Relaxed structures from a DFT study of Hf(NH3) adsorbed on Hf/N-terminated HfN(100)

They can include metastable forms and reference structures, such as a clean host or a free molecule. Learned potentials proposed many of the starting structures, and made any amorphous part.

A slab (H3Hf41N41, net moment 1.4 μB), relaxed in rev-vdW-DF2 with the first 40 atoms held:
85
Lattice="10.1277 0 0 0 10.1277 0 0 0 25" pbc="T T F"
N 0.01 0 6
Hf 5.074 0 6
N 3.048 1.013 6
Hf 8.112 1.013 6
Hf 1.023 2.026 6
N 6.087 2.026 6
Hf 4.061 3.038 6
N 9.125 3.038 6
N 2.035 4.051 6
Hf 7.099 4.051 6
Hf 0.01 5.064 6
N 5.074 5.064 6
Hf 3.048 6.077 6
N 8.112 6.077 6
N 1.023 7.089 6
Hf 6.087 7.089 6
N 4.061 8.102 6
Hf 9.125 8.102 6
Hf 2.035 9.115 6
N 7.099 9.115 6
Hf 0.01 0 8.265
N 5.074 0 8.265
Hf 3.048 1.013 8.265
N 8.112 1.013 8.265
N 1.023 2.026 8.265
Hf 6.087 2.026 8.265
N 4.061 3.038 8.265
Hf 9.125 3.038 8.265
Hf 2.035 4.051 8.265
N 7.099 4.051 8.265
N 0.01 5.064 8.265
Hf 5.074 5.064 8.265
N 3.048 6.077 8.265
Hf 8.112 6.077 8.265
Hf 1.023 7.089 8.265
N 6.087 7.089 8.265
Hf 4.061 8.102 8.265
N 9.125 8.102 8.265
N 2.035 9.115 8.265
Hf 7.099 9.115 8.265
Hf 5.063 0.004 10.524
Hf 8.131 1.017 10.52
Hf 4.043 3.034 10.519
Hf 7.112 4.048 10.523
Hf 0.014 5.045 10.519
Hf 3.045 6.065 10.523
Hf 6.087 7.09 10.527
Hf 9.129 8.114 10.523
Hf 2.031 9.134 10.519
N 0.013 0.001 10.574
N 3.048 1.016 10.577
Hf 1.022 2.025 10.614
N 6.087 2.026 10.565
N 9.125 3.036 10.574
N 2.033 4.051 10.577
N 5.076 5.058 10.555
N 8.118 6.079 10.555
N 1.023 7.09 10.564
N 4.056 8.101 10.556
N 7.098 9.121 10.557
Hf 6.087 2.027 12.713
Hf 5.086 5.073 12.707
Hf 8.104 6.089 12.708
Hf 1.024 7.089 12.712
Hf 4.071 8.091 12.708
Hf 7.089 9.106 12.711
Hf 3.081 0.994 12.81
N 8.07 0.999 12.785
N 1.025 2.026 12.776
N 4.103 3.053 12.786
Hf 9.092 3.062 12.81
Hf 2.057 4.082 12.809
N 10.125 5.107 12.787
N 2.053 9.073 12.786
Hf 10.119 10.093 12.81
N 7.094 4.054 12.853
N 3.051 6.082 12.855
N 6.087 7.09 12.855
N 9.124 8.096 12.853
N 5.08 10.126 12.855
Hf 0.979 2.007 14.883
H 9.405 1.385 16.991
N 0.243 1.726 17.106
H 0.756 1.017 17.645
H 0.203 2.585 17.669

A slab (H3Hf41N41, net moment 1.5 μB), relaxed in rev-vdW-DF2 with the first 40 atoms held:
85
Lattice="10.1277 0 0 0 10.1277 0 0 0 25" pbc="T T F"
N 0.01 0 6
Hf 5.074 0 6
N 3.048 1.013 6
Hf 8.112 1.013 6
Hf 1.023 2.026 6
N 6.087 2.026 6
Hf 4.061 3.038 6
N 9.125 3.038 6
N 2.035 4.051 6
Hf 7.099 4.051 6
Hf 0.01 5.064 6
N 5.074 5.064 6
Hf 3.048 6.077 6
N 8.112 6.077 6
N 1.023 7.089 6
Hf 6.087 7.089 6
N 4.061 8.102 6
Hf 9.125 8.102 6
Hf 2.035 9.115 6
N 7.099 9.115 6
Hf 0.01 0 8.265
N 5.074 0 8.265
Hf 3.048 1.013 8.265
N 8.112 1.013 8.265
N 1.023 2.026 8.265
Hf 6.087 2.026 8.265
N 4.061 3.038 8.265
Hf 9.125 3.038 8.265
Hf 2.035 4.051 8.265
N 7.099 4.051 8.265
N 0.01 5.064 8.265
Hf 5.074 5.064 8.265
N 3.048 6.077 8.265
Hf 8.112 6.077 8.265
Hf 1.023 7.089 8.265
N 6.087 7.089 8.265
Hf 4.061 8.102 8.265
N 9.125 8.102 8.265
N 2.035 9.115 8.265
Hf 7.099 9.115 8.265
Hf 5.074 0 10.527
Hf 8.116 1.024 10.523
Hf 1.018 2.044 10.519
Hf 4.05 3.042 10.523
Hf 7.118 4.055 10.519
Hf 3.03 6.072 10.519
Hf 6.098 7.086 10.523
Hf 9.129 8.084 10.519
Hf 2.032 9.104 10.523
N 0.01 0 10.565
N 3.042 1.011 10.556
N 6.085 2.031 10.556
N 9.127 3.038 10.576
N 2.035 4.053 10.576
Hf 0.011 5.064 10.613
N 5.074 5.064 10.565
N 8.112 6.074 10.577
N 1.02 7.089 10.576
N 4.062 8.096 10.556
N 7.105 9.116 10.556
Hf 0.01 0.001 12.712
Hf 3.058 1.002 12.709
Hf 6.075 2.016 12.708
Hf 5.074 5.064 12.712
Hf 4.072 8.112 12.708
Hf 7.09 9.126 12.708
N 1.037 1.983 12.785
Hf 9.104 3.01 12.811
Hf 2.066 4.032 12.811
N 7.057 4.037 12.785
N 0.012 5.064 12.772
N 3.091 6.092 12.785
Hf 8.084 6.095 12.811
Hf 1.04 7.12 12.811
N 9.11 8.145 12.785
N 5.074 0 12.856
N 8.111 1.007 12.853
N 4.067 3.037 12.853
N 6.081 7.091 12.853
N 2.037 9.121 12.854
Hf 0.017 5.053 14.886
N 0.026 4.892 17.246
H 0.841 4.343 17.55
H 9.311 4.409 17.584
H 0.074 5.806 17.712

A slab (H3Hf41N41, net moment 1.4 μB), relaxed in rev-vdW-DF2 with the first 40 atoms held:
85
Lattice="10.1277 0 0 0 10.1277 0 0 0 25" pbc="T T F"
N 0.01 0 6
Hf 5.074 0 6
N 3.048 1.013 6
Hf 8.112 1.013 6
Hf 1.023 2.026 6
N 6.087 2.026 6
Hf 4.061 3.038 6
N 9.125 3.038 6
N 2.035 4.051 6
Hf 7.099 4.051 6
Hf 0.01 5.064 6
N 5.074 5.064 6
Hf 3.048 6.077 6
N 8.112 6.077 6
N 1.023 7.089 6
Hf 6.087 7.089 6
N 4.061 8.102 6
Hf 9.125 8.102 6
Hf 2.035 9.115 6
N 7.099 9.115 6
Hf 0.01 0 8.265
N 5.074 0 8.265
Hf 3.048 1.013 8.265
N 8.112 1.013 8.265
N 1.023 2.026 8.265
Hf 6.087 2.026 8.265
N 4.061 3.038 8.265
Hf 9.125 3.038 8.265
Hf 2.035 4.051 8.265
N 7.099 4.051 8.265
N 0.01 5.064 8.265
Hf 5.074 5.064 8.265
N 3.048 6.077 8.265
Hf 8.112 6.077 8.265
Hf 1.023 7.089 8.265
N 6.087 7.089 8.265
Hf 4.061 8.102 8.265
N 9.125 8.102 8.265
N 2.035 9.115 8.265
Hf 7.099 9.115 8.265
Hf 5.069 0.018 10.52
Hf 8.1 1.017 10.523
Hf 1.041 2.03 10.519
Hf 7.081 4.047 10.519
Hf 0.021 5.061 10.523
Hf 3.053 6.058 10.519
Hf 6.083 7.078 10.524
Hf 9.124 8.103 10.527
Hf 2.039 9.127 10.523
N 0.008 0.006 10.555
N 3.051 1.013 10.573
N 6.086 2.028 10.573
Hf 4.061 3.037 10.614
N 9.125 3.039 10.564
N 2.036 4.049 10.577
N 5.071 5.063 10.578
N 8.114 6.071 10.556
N 1.029 7.091 10.555
N 4.061 8.102 10.565
N 7.094 9.114 10.557
Hf 9.126 3.039 12.712
Hf 8.123 6.086 12.708
Hf 1.014 7.102 12.707
Hf 4.06 8.103 12.714
Hf 7.108 9.104 12.711
Hf 10.126 10.119 12.708
Hf 3.024 0.979 12.809
N 0.98 2.013 12.787
Hf 6.122 2.006 12.81
N 4.06 3.04 12.777
Hf 2.004 4.072 12.809
N 7.141 4.068 12.786
Hf 5.093 5.096 12.81
N 3.033 6.118 12.786
N 5.088 10.086 12.785
N 8.119 1.012 12.853
N 0.004 5.067 12.855
N 6.088 7.095 12.855
N 9.125 8.103 12.855
N 2.032 9.109 12.853
Hf 4.076 2.987 14.883
H 4.628 1.199 16.92
N 4.333 2.174 17.079
H 3.475 2.146 17.644
H 5.067 2.63 17.636

A slab (H3Hf41N41, net moment 1.4 μB), relaxed in rev-vdW-DF2 with the first 40 atoms held:
85
Lattice="10.1277 0 0 0 10.1277 0 0 0 25" pbc="T T F"
N 0.01 0 6
Hf 5.074 0 6
N 3.048 1.013 6
Hf 8.112 1.013 6
Hf 1.023 2.026 6
N 6.087 2.026 6
Hf 4.061 3.038 6
N 9.125 3.038 6
N 2.035 4.051 6
Hf 7.099 4.051 6
Hf 0.01 5.064 6
N 5.074 5.064 6
Hf 3.048 6.077 6
N 8.112 6.077 6
N 1.023 7.089 6
Hf 6.087 7.089 6
N 4.061 8.102 6
Hf 9.125 8.102 6
Hf 2.035 9.115 6
N 7.099 9.115 6
Hf 0.01 0 8.265
N 5.074 0 8.265
Hf 3.048 1.013 8.265
N 8.112 1.013 8.265
N 1.023 2.026 8.265
Hf 6.087 2.026 8.265
N 4.061 3.038 8.265
Hf 9.125 3.038 8.265
Hf 2.035 4.051 8.265
N 7.099 4.051 8.265
N 0.01 5.064 8.265
Hf 5.074 5.064 8.265
N 3.048 6.077 8.265
Hf 8.112 6.077 8.265
Hf 1.023 7.089 8.265
N 6.087 7.089 8.265
Hf 4.061 8.102 8.265
N 9.125 8.102 8.265
N 2.035 9.115 8.265
Hf 7.099 9.115 8.265
Hf 5.077 0.011 10.523
Hf 8.108 1.031 10.519
Hf 1.011 2.029 10.523
Hf 4.08 3.043 10.519
Hf 10.119 5.06 10.52
Hf 3.059 6.073 10.523
Hf 6.091 7.071 10.519
Hf 9.121 8.09 10.523
Hf 2.035 9.114 10.527
N 3.046 1.019 10.555
N 6.089 2.026 10.577
N 9.124 3.041 10.573
N 2.035 4.051 10.565
Hf 7.101 4.051 10.614
N 5.075 5.061 10.578
N 8.11 6.076 10.574
N 1.024 7.084 10.557
N 4.067 8.104 10.556
N 7.099 9.115 10.564
N 0.004 10.126 10.555
Hf 3.036 1.003 12.707
Hf 2.035 4.05 12.713
Hf 1.033 7.098 12.711
Hf 4.051 8.113 12.708
Hf 7.099 9.116 12.712
Hf 0.018 10.116 12.708
N 8.124 0.97 12.787
Hf 6.065 1.994 12.809
N 4.019 3.024 12.786
Hf 9.158 3.015 12.809
N 7.098 4.05 12.776
N 0.052 5.078 12.785
Hf 5.042 5.083 12.81
Hf 8.131 6.111 12.81
N 6.07 7.131 12.786
N 1.029 2.023 12.853
N 3.042 6.078 12.855
N 9.126 8.109 12.853
N 2.035 9.115 12.855
N 5.071 10.122 12.855
Hf 7.147 4.064 14.883
H 8.905 4.57 16.968
N 7.919 4.302 17.098
H 7.466 5.046 17.642
H 7.907 3.443 17.662
